Relaxed structures from a DFT study of Zn on W's site at the 1/2⟨111⟩ screw dislocation in W (Im-3m)

They can include metastable forms and reference structures, such as a clean host or a free molecule. Learned potentials proposed many of the starting structures, and made any amorphous part.

The defect in the dipole's cell (W692Zn), relaxed in PBEsol with the first 510 atoms held:
693
Lattice="27.0911 -24.573 1.3645 27.0911 24.573 -1.3645 0 0 8.1959" pbc="T T T"
W 27.739 21.22 -1.048
W 14.846 12.286 -0.56
W 38.057 12.286 -0.622
W 18.725 10.058 -0.394
W 18.725 14.513 -0.394
W 34.188 14.516 -0.444
W 18.73 5.598 -0.292
W 22.596 7.825 -0.271
W 30.321 7.82 -0.297
W 26.46 10.053 -0.285
W 22.595 12.285 -0.315
W 30.324 12.285 -0.341
W 26.46 14.517 -0.285
W 22.596 16.746 -0.27
W 30.321 16.75 -0.297
W 26.457 5.587 -0.202
W 26.457 18.983 -0.201
W 30.312 21.222 -0.164
W 18.73 1.13 -0.056
W 9.648 3.382 -0.082
W 22.593 3.359 -0.137
W 26.447 1.117 -0.048
W 26.448 23.455 -0.047
W 9.663 7.834 0.073
W 18.719 -3.354 0.215
W 14.889 -1.138 0.218
W 13.558 5.616 0.33
W 13.552 10.061 0.293
W 4.501 -1.111 0.377
W 50.966 -1.122 0.412
W 36.767 14.515 0.355
W 14.84 -5.6 0.491
W 8.349 1.134 0.536
W 17.436 7.83 0.506
W 17.432 12.285 0.46
W 32.9 12.285 0.502
W 32.897 16.749 0.546
W 38.052 -10.062 0.614
W 4.494 3.365 0.618
W 21.306 10.056 0.584
W 29.036 10.053 0.603
W 25.172 12.285 0.616
W 21.306 14.514 0.584
W 29.035 14.518 0.603
W 13.577 1.143 0.677
W 17.444 3.369 0.681
W 21.307 5.595 0.679
W 29.031 5.586 0.688
W 25.172 7.822 0.658
W 25.172 16.748 0.659
W 21.307 18.976 0.68
W 29.031 18.985 0.689
W 10.966 -7.831 0.756
W 10.956 -3.378 0.835
W 25.167 3.355 0.781
W 25.166 21.217 0.783
W 21.302 1.125 0.865
W 8.365 5.604 0.854
W 7.092 -5.594 1.009
W 29.011 -3.359 1.044
W 17.446 -1.116 1.026
W 25.157 -1.118 0.955
W 25.147 -18.984 1.107
W 25.147 -5.588 1.108
W 21.292 -3.351 1.072
W 12.257 3.415 1.137
W 12.257 7.837 1.137
W 32.874 -18.973 1.198
W 21.283 -16.751 1.203
W 29.008 -16.746 1.177
W 25.144 -14.517 1.191
W 21.28 -12.286 1.248
W 29.009 -12.286 1.222
W 25.144 -10.054 1.192
W 21.283 -7.821 1.204
W 29.009 -7.825 1.177
W 49.684 -3.36 1.23
W 7.067 -1.116 1.246
W 32.879 -14.514 1.3
W 32.879 -10.059 1.301
W 17.422 -5.593 1.263
W 16.141 10.059 1.327
W 35.477 12.286 1.317
W 16.141 14.512 1.328
W 17.416 -10.056 1.35
W 13.556 -3.378 1.437
W 3.211 1.126 1.408
W 16.149 5.603 1.419
W 35.476 16.746 1.351
W 13.547 -12.287 1.528
W 36.758 -12.287 1.467
W 13.547 -7.831 1.515
W 20.017 7.828 1.501
W 23.884 10.054 1.53
W 31.611 10.053 1.461
W 20.015 12.285 1.454
W 27.748 12.285 1.518
W 23.884 14.516 1.531
W 31.611 14.518 1.461
W 20.017 16.743 1.502
W 10.935 1.141 1.594
W 7.069 3.37 1.591
W 23.882 5.591 1.617
W 27.747 7.82 1.56
W 27.747 16.75 1.561
W 23.882 18.98 1.618
W 31.605 18.983 1.552
W 40.643 -10.062 1.658
W 16.163 1.133 1.737
W 20.019 3.365 1.655
W 27.739 3.351 1.683
W 27.739 21.22 1.684
W 9.673 -5.6 1.781
W 23.876 1.121 1.778
W 27.728 -23.452 1.859
W 20.012 -1.111 1.896
W 27.729 -1.121 1.861
W 10.956 5.617 1.943
W 23.865 -21.221 1.955
W 27.721 -18.98 2.021
W 27.722 -5.591 2.021
W 23.865 -3.352 1.955
W 23.857 -16.751 2.078
W 31.587 -16.744 2.137
W 27.72 -14.516 2.108
W 23.856 -12.286 2.12
W 27.72 -10.055 2.108
W 23.857 -7.821 2.079
W 31.587 -7.828 2.138
W 19.999 -5.588 2.088
W 5.793 -3.355 2.058
W 16.145 -3.365 2.138
W 9.624 -1.138 2.056
W 38.057 12.286 2.11
W 19.993 -14.518 2.177
W 31.589 -12.286 2.185
W 19.993 -10.054 2.177
W 1.929 -1.114 2.218
W 14.85 7.834 2.201
W 14.846 12.286 2.172
W 35.463 -14.513 2.311
W 16.127 -12.286 2.321
W 35.463 -10.06 2.311
W 16.128 -7.826 2.288
W 5.783 1.13 2.329
W 52.247 1.117 2.321
W 18.725 10.058 2.338
W 18.725 14.513 2.338
W 34.188 14.516 2.288
W 14.865 3.382 2.354
W 18.73 5.598 2.44
W 30.321 7.82 2.435
W 26.46 10.053 2.447
W 22.595 12.285 2.417
W 30.324 12.285 2.391
W 26.46 14.517 2.447
W 30.321 16.75 2.435
W 39.348 -12.287 2.501
W 12.256 -10.059 2.502
W 12.257 -5.603 2.502
W 12.258 -1.144 2.499
W 26.457 5.587 2.53
W 22.596 7.825 2.461
W 22.596 16.746 2.462
W 26.457 18.983 2.531
W 9.648 3.382 2.65
W 22.593 3.359 2.595
W 30.312 21.222 2.568
W 18.73 1.13 2.676
W 26.447 1.117 2.684
W 26.448 23.455 2.685
W 22.584 -1.114 2.787
W 9.663 7.834 2.805
W 26.437 -21.217 2.856
W 8.368 -3.366 2.867
W 18.719 -3.354 2.947
W 26.438 -3.355 2.857
W 22.573 -18.986 2.95
W 30.297 -18.976 2.959
W 26.432 -16.749 2.979
W 22.568 -14.518 3.035
W 26.432 -12.285 3.023
W 22.568 -10.053 3.035
W 26.432 -7.823 2.98
W 22.573 -5.587 2.95
W 30.297 -5.596 2.959
W 14.889 -1.138 2.95
W 13.552 10.061 3.025
W 34.168 -16.743 3.132
W 30.298 -14.515 3.054
W 18.704 -12.286 3.137
W 30.298 -10.057 3.055
W 18.707 -7.823 3.093
W 4.501 -1.111 3.109
W 50.966 -1.122 3.144
W 13.558 5.616 3.062
W 36.767 14.515 3.087
W 34.172 -12.286 3.178
W 14.84 -5.6 3.223
W 17.436 7.83 3.238
W 17.432 12.285 3.192
W 32.9 12.285 3.234
W 38.052 -14.512 3.345
W 14.837 -10.058 3.283
W 38.052 -10.062 3.346
W 8.349 1.134 3.268
W 21.306 10.056 3.316
W 29.036 10.053 3.335
W 25.172 12.285 3.348
W 21.306 14.514 3.316
W 29.035 14.518 3.335
W 32.897 16.749 3.278
W 13.577 1.143 3.409
W 4.494 3.365 3.35
W 17.444 3.369 3.413
W 21.307 5.595 3.411
W 29.031 5.586 3.42
W 25.172 7.822 3.39
W 25.172 16.748 3.391
W 21.307 18.976 3.412
W 29.031 18.985 3.421
W 10.966 -7.831 3.488
W 25.167 3.355 3.513
W 25.166 21.217 3.515
W 10.956 -3.378 3.567
W 21.302 1.125 3.597
W 8.365 5.604 3.586
W 7.092 -5.594 3.741
W 25.157 -1.118 3.687
W 29.011 -21.213 3.774
W 25.147 -18.984 3.839
W 25.147 -5.588 3.84
W 21.292 -3.351 3.804
W 29.011 -3.359 3.776
W 17.446 -1.116 3.758
W 32.874 -18.973 3.93
W 21.283 -16.751 3.935
W 29.008 -16.746 3.909
W 25.144 -14.517 3.923
W 25.144 -10.054 3.924
W 21.283 -7.821 3.936
W 29.009 -7.825 3.909
W 12.257 3.415 3.869
W 12.257 7.837 3.869
W 32.879 -14.514 4.032
W 21.28 -12.286 3.98
W 29.009 -12.286 3.954
W 32.879 -10.059 4.033
W 17.422 -5.593 3.995
W 49.684 -3.36 3.962
W 7.067 -1.116 3.978
W 35.477 12.286 4.049
W 17.416 -10.056 4.082
W 3.211 1.126 4.14
W 16.141 10.059 4.059
W 16.141 14.512 4.06
W 35.476 16.746 4.083
W 36.758 -12.287 4.199
W 13.547 -7.831 4.247
W 13.556 -3.378 4.169
W 16.149 5.603 4.151
W 20.017 7.828 4.233
W 31.611 10.053 4.193
W 20.015 12.285 4.186
W 31.611 14.518 4.193
W 20.017 16.743 4.234
W 13.547 -12.287 4.26
W 10.935 1.141 4.326
W 7.069 3.37 4.323
W 23.882 5.591 4.349
W 27.747 7.82 4.292
W 23.884 10.054 4.262
W 27.748 12.285 4.25
W 23.884 14.516 4.263
W 27.747 16.75 4.293
W 31.605 18.983 4.283
W 40.643 -10.062 4.39
W 20.019 3.365 4.387
W 27.739 3.351 4.415
W 23.882 18.98 4.35
W 27.739 21.22 4.416
W 9.673 -5.6 4.513
W 16.163 1.133 4.469
W 23.876 1.121 4.51
W 27.728 -23.452 4.591
W 20.012 -1.111 4.628
W 27.729 -1.121 4.593
W 23.865 -21.221 4.687
W 23.865 -3.352 4.687
W 10.956 5.617 4.675
W 27.721 -18.98 4.753
W 23.857 -16.751 4.81
W 27.72 -14.516 4.84
W 27.72 -10.055 4.84
W 23.857 -7.821 4.811
W 19.999 -5.588 4.82
W 27.722 -5.591 4.753
W 5.793 -3.355 4.79
W 9.624 -1.138 4.788
W 38.057 12.286 4.842
W 31.587 -16.744 4.869
W 19.993 -14.518 4.909
W 23.856 -12.286 4.852
W 31.589 -12.286 4.917
W 19.993 -10.054 4.909
W 31.587 -7.828 4.87
W 16.145 -3.365 4.87
W 14.85 7.834 4.933
W 14.846 12.286 4.904
W 35.463 -14.513 5.043
W 35.463 -10.06 5.043
W 16.128 -7.827 5.02
W 1.929 -1.114 4.95
W 34.188 14.516 5.02
W 16.127 -12.286 5.053
W 5.783 1.13 5.061
W 52.247 1.117 5.053
W 14.865 3.382 5.086
W 18.725 10.058 5.07
W 22.595 12.285 5.149
W 30.324 12.285 5.123
W 18.725 14.513 5.07
W 39.348 -12.287 5.233
W 12.256 -10.059 5.234
W 12.257 -5.603 5.234
W 12.258 -1.144 5.231
W 18.73 5.598 5.172
W 22.596 7.825 5.193
W 30.321 7.82 5.167
W 26.46 10.053 5.179
W 26.46 14.517 5.179
W 22.596 16.746 5.194
W 30.321 16.75 5.167
W 22.593 3.359 5.327
W 26.457 5.587 5.262
W 26.457 18.983 5.263
W 30.312 21.222 5.3
W 18.73 1.13 5.408
W 26.447 1.117 5.416
W 9.648 3.382 5.382
W 26.448 23.455 5.417
W 22.584 -1.114 5.519
W 9.663 7.834 5.537
W 26.437 -21.217 5.588
W 8.368 -3.366 5.599
W 26.438 -3.355 5.589
W 22.573 -18.986 5.682
W 30.297 -18.976 5.691
W 26.432 -16.749 5.711
W 26.432 -7.823 5.712
W 22.573 -5.587 5.682
W 30.297 -5.596 5.691
W 18.719 -3.354 5.679
W 14.889 -1.138 5.682
W 22.568 -14.518 5.767
W 30.298 -14.515 5.786
W 26.432 -12.285 5.755
W 22.568 -10.053 5.767
W 30.298 -10.057 5.786
W 18.707 -7.823 5.825
W 4.501 -1.111 5.841
W 13.558 5.616 5.794
W 13.552 10.061 5.757
W 36.767 14.515 5.819
W 34.168 -16.743 5.864
W 18.704 -12.286 5.869
W 34.172 -12.286 5.91
W 50.966 -1.122 5.876
W 17.432 12.285 5.924
W 14.837 -10.058 6.015
W 14.84 -5.6 5.955
W 8.349 1.134 6
W 17.436 7.83 5.97
W 21.306 10.056 6.048
W 32.9 12.285 5.966
W 21.306 14.514 6.048
W 32.897 16.749 6.01
W 38.052 -14.512 6.077
W 38.052 -10.062 6.078
W 13.577 1.143 6.141
W 4.494 3.365 6.082
W 17.444 3.369 6.145
W 21.307 5.595 6.143
W 25.172 7.822 6.122
W 29.036 10.053 6.067
W 25.172 12.285 6.08
W 29.035 14.518 6.067
W 25.172 16.748 6.123
W 21.307 18.976 6.144
W 10.966 -7.831 6.22
W 25.167 3.355 6.245
W 29.031 5.586 6.152
W 29.031 18.985 6.153
W 25.166 21.217 6.247
W 10.956 -3.378 6.299
W 21.302 1.125 6.329
W 8.365 5.604 6.318
W 25.157 -1.118 6.419
W 29.011 -21.213 6.506
W 7.092 -5.594 6.473
W 21.292 -3.351 6.536
W 29.011 -3.359 6.508
W 17.446 -1.116 6.49
W 25.147 -18.984 6.571
W 29.008 -16.746 6.641
W 29.009 -7.825 6.641
W 25.147 -5.588 6.572
W 12.257 3.415 6.601
W 12.257 7.837 6.601
W 32.874 -18.973 6.662
W 21.283 -16.751 6.667
W 25.144 -14.517 6.655
W 21.28 -12.286 6.712
W 29.009 -12.286 6.686
W 25.144 -10.054 6.655
W 21.283 -7.821 6.668
W 17.422 -5.593 6.727
W 49.684 -3.36 6.693
W 7.067 -1.116 6.71
W 32.879 -14.514 6.764
W 17.416 -10.056 6.814
W 32.879 -10.059 6.765
W 16.141 10.059 6.791
W 35.477 12.286 6.781
W 16.141 14.512 6.792
W 35.476 16.746 6.815
W 36.758 -12.287 6.931
W 13.556 -3.378 6.901
W 3.211 1.126 6.872
W 16.149 5.603 6.883
W 31.611 10.053 6.925
W 20.015 12.285 6.918
W 31.611 14.518 6.926
W 13.547 -12.287 6.992
W 13.547 -7.831 6.979
W 20.017 7.828 6.965
W 27.747 7.82 7.024
W 23.884 10.054 6.994
W 27.748 12.285 6.982
W 23.884 14.516 6.995
W 20.017 16.743 6.966
W 27.747 16.75 7.025
W 31.605 18.983 7.016
W 40.643 -10.062 7.122
W 10.935 1.141 7.058
W 7.069 3.37 7.055
W 20.019 3.365 7.119
W 27.739 3.351 7.147
W 23.882 5.591 7.081
W 23.882 18.98 7.082
W 9.673 -5.6 7.245
W 16.163 1.133 7.201
W 23.876 1.121 7.242
W 27.728 -23.452 7.323
W 27.729 -1.121 7.325
W 23.865 -21.221 7.419
W 23.865 -3.352 7.419
W 20.012 -1.111 7.36
W 10.956 5.617 7.407
W 27.721 -18.98 7.485
W 23.857 -16.751 7.542
W 23.857 -7.821 7.543
W 27.722 -5.591 7.485
W 5.793 -3.355 7.522
W 9.624 -1.138 7.52
W 31.587 -16.744 7.601
W 19.993 -14.518 7.641
W 27.72 -14.516 7.572
W 23.856 -12.286 7.584
W 31.589 -12.286 7.649
W 19.993 -10.054 7.641
W 27.72 -10.055 7.572
W 31.587 -7.828 7.602
W 19.999 -5.588 7.552
W 16.145 -3.365 7.602
W 1.929 -1.114 7.682
W 14.85 7.834 7.665
W 35.463 -14.513 7.775
W 16.127 -12.286 7.785
W 35.463 -10.06 7.775
W 16.128 -7.827 7.752
W 5.783 1.13 7.793
W 52.247 1.117 7.785
W 14.865 3.382 7.819
W 39.348 -12.287 7.966
W 12.256 -10.059 7.966
W 12.257 -5.603 7.966
W 12.258 -1.144 7.963
W 26.437 -21.217 8.32
W 8.368 -3.366 8.331
W 26.438 -3.355 8.321
W 22.584 -1.114 8.251
W 22.573 -18.986 8.414
W 30.297 -18.976 8.423
W 26.432 -16.749 8.443
W 26.432 -7.823 8.444
W 22.573 -5.587 8.414
W 30.297 -5.596 8.423
W 22.568 -14.518 8.499
W 30.298 -14.515 8.518
W 26.432 -12.285 8.487
W 22.568 -10.053 8.499
W 30.298 -10.057 8.519
W 34.168 -16.743 8.596
W 18.704 -12.286 8.601
W 34.172 -12.286 8.642
W 18.707 -7.823 8.557
W 14.837 -10.058 8.748
W 38.052 -14.512 8.809
W 29.011 -21.213 9.238
W 34.189 10.054 -0.44
W 30.312 3.35 -0.158
W 44.513 5.59 -0.115
W 40.678 3.365 0.032
W 40.637 7.823 0.148
W 34.163 -3.368 0.24
W 47.109 -3.366 0.283
W 38.054 -1.097 0.266
W 43.254 -1.131 0.342
W 36.768 5.588 0.427
W 36.768 10.055 0.358
W 47.105 1.109 0.52
W 38.047 -5.609 0.581
W 32.899 7.82 0.552
W 32.883 3.349 0.709
W 43.253 3.363 0.739
W 47.09 5.588 0.716
W 41.939 -7.832 0.833
W 36.724 1.134 0.764
W 29.02 1.113 0.858
W 43.217 7.822 0.915
W 41.95 -3.366 0.983
W 32.876 -1.131 0.981
W 45.82 -5.6 1.069
Zn 39.348 1.198 1.136
W 39.348 5.594 1.137
W 39.348 10.055 1.137
W 32.876 -5.598 1.204
W 17.415 -14.518 1.349
W 36.746 -3.365 1.292
W 45.819 -1.131 1.293
W 36.756 -7.831 1.441
W 49.675 1.113 1.416
W 35.479 7.822 1.359
W 41.971 1.134 1.51
W 35.443 3.362 1.535
W 45.812 3.35 1.565
W 31.606 5.587 1.559
W 40.648 -5.609 1.693
W 31.591 1.11 1.755
W 41.928 5.589 1.847
W 44.525 -7.83 1.869
W 35.442 -1.131 1.933
W 41.927 10.055 1.916
W 31.586 -3.365 1.991
W 44.533 -3.368 2.035
W 40.642 -1.095 2.009
W 38.059 7.823 2.126
W 35.458 -5.599 2.227
W 48.394 -1.128 2.225
W 38.018 3.365 2.241
W 34.189 10.054 2.291
W 44.529 1.111 2.364
W 48.383 3.35 2.432
W 34.182 5.589 2.39
W 39.348 -7.835 2.502
W 39.352 -3.403 2.504
W 34.146 1.111 2.645
W 30.311 3.35 2.574
W 44.511 5.591 2.616
W 43.237 -5.6 2.778
W 30.302 -1.127 2.781
W 40.625 3.336 2.757
W 40.637 7.824 2.879
W 34.162 -3.368 2.969
W 47.108 -3.366 3.015
W 38.025 -1.141 3.005
W 18.706 -16.752 3.088
W 34.17 -7.829 3.137
W 43.243 -1.134 3.069
W 36.767 10.056 3.09
W 47.104 1.109 3.249
W 36.76 5.6 3.164
W 38.048 -5.608 3.309
W 32.898 7.822 3.284
W 32.88 3.352 3.444
W 47.089 5.588 3.448
W 36.684 1.127 3.489
W 43.234 3.36 3.475
W 41.94 -7.833 3.565
W 29.02 1.113 3.589
W 43.217 7.823 3.648
W 41.952 -3.373 3.706
W 32.873 -1.132 3.714
W 45.82 -5.6 3.801
W 32.876 -5.599 3.936
W 39.297 1.153 3.901
W 39.346 5.593 3.869
W 39.348 10.055 3.869
W 36.741 -3.377 4.027
W 45.82 -1.132 4.022
W 17.415 -14.518 4.08
W 49.675 1.113 4.148
W 35.478 7.823 4.092
W 36.756 -7.832 4.173
W 41.966 1.125 4.254
W 35.451 3.361 4.267
W 45.808 3.35 4.295
W 31.606 5.587 4.291
W 40.649 -5.613 4.427
W 31.591 1.109 4.49
W 44.526 -7.83 4.601
W 41.926 5.585 4.569
W 41.927 10.056 4.648
W 31.587 -3.365 4.723
W 35.435 -1.141 4.671
W 40.667 -1.148 4.738
W 44.532 -3.37 4.765
W 38.058 7.824 4.859
W 35.459 -5.601 4.959
W 48.393 -1.128 4.957
W 38.035 3.376 4.963
W 34.189 10.054 5.023
W 44.536 1.11 5.091
W 34.183 5.591 5.124
W 39.348 -7.836 5.234
W 39.348 -3.412 5.234
W 48.383 3.35 5.163
W 30.312 3.35 5.307
W 44.513 5.592 5.347
W 34.16 1.109 5.38
W 43.236 -5.602 5.511
W 30.302 -1.127 5.513
W 40.661 3.376 5.506
W 40.638 7.824 5.611
W 34.164 -3.37 5.705
W 47.109 -3.366 5.747
W 38.029 -1.15 5.734
W 18.707 -16.75 5.82
W 43.261 -1.142 5.799
W 36.769 10.055 5.823
W 34.169 -7.83 5.868
W 36.77 5.584 5.901
W 38.047 -5.613 6.043
W 47.105 1.109 5.98
W 32.898 7.822 6.016
W 36.73 1.125 6.216
W 32.887 3.35 6.176
W 43.244 3.361 6.203
W 47.09 5.589 6.179
W 41.94 -7.832 6.297
W 29.021 1.113 6.322
W 41.954 -3.377 6.443
W 32.875 -1.131 6.448
W 43.217 7.824 6.379
W 45.82 -5.601 6.533
W 39.399 1.152 6.567
W 39.349 5.593 6.602
W 39.348 10.055 6.602
W 32.876 -5.599 6.668
W 17.415 -14.518 6.812
W 36.743 -3.373 6.765
W 45.823 -1.132 6.757
W 35.479 7.822 6.822
W 36.755 -7.833 6.905
W 49.675 1.113 6.881
W 42.012 1.127 6.981
W 35.461 3.36 6.995
W 45.816 3.352 7.027
W 31.606 5.586 7.023
W 40.647 -5.608 7.16
W 31.591 1.109 7.221
W 44.526 -7.83 7.332
W 41.935 5.6 7.307
W 35.453 -1.133 7.402
W 41.928 10.056 7.38
W 31.587 -3.365 7.455
W 44.533 -3.369 7.502
W 40.671 -1.139 7.467
W 38.058 7.823 7.591
W 35.458 -5.599 7.692
W 48.393 -1.128 7.689
W 38.071 3.336 7.713
W 44.549 1.112 7.826
W 48.384 3.35 7.896
W 34.184 5.589 7.855
W 39.347 -7.835 7.966
W 39.343 -3.403 7.964
W 34.166 1.11 8.107
W 43.237 -5.6 8.243
W 30.301 -1.127 8.245
W 18.706 -16.75 8.552
W 34.17 -7.829 8.601
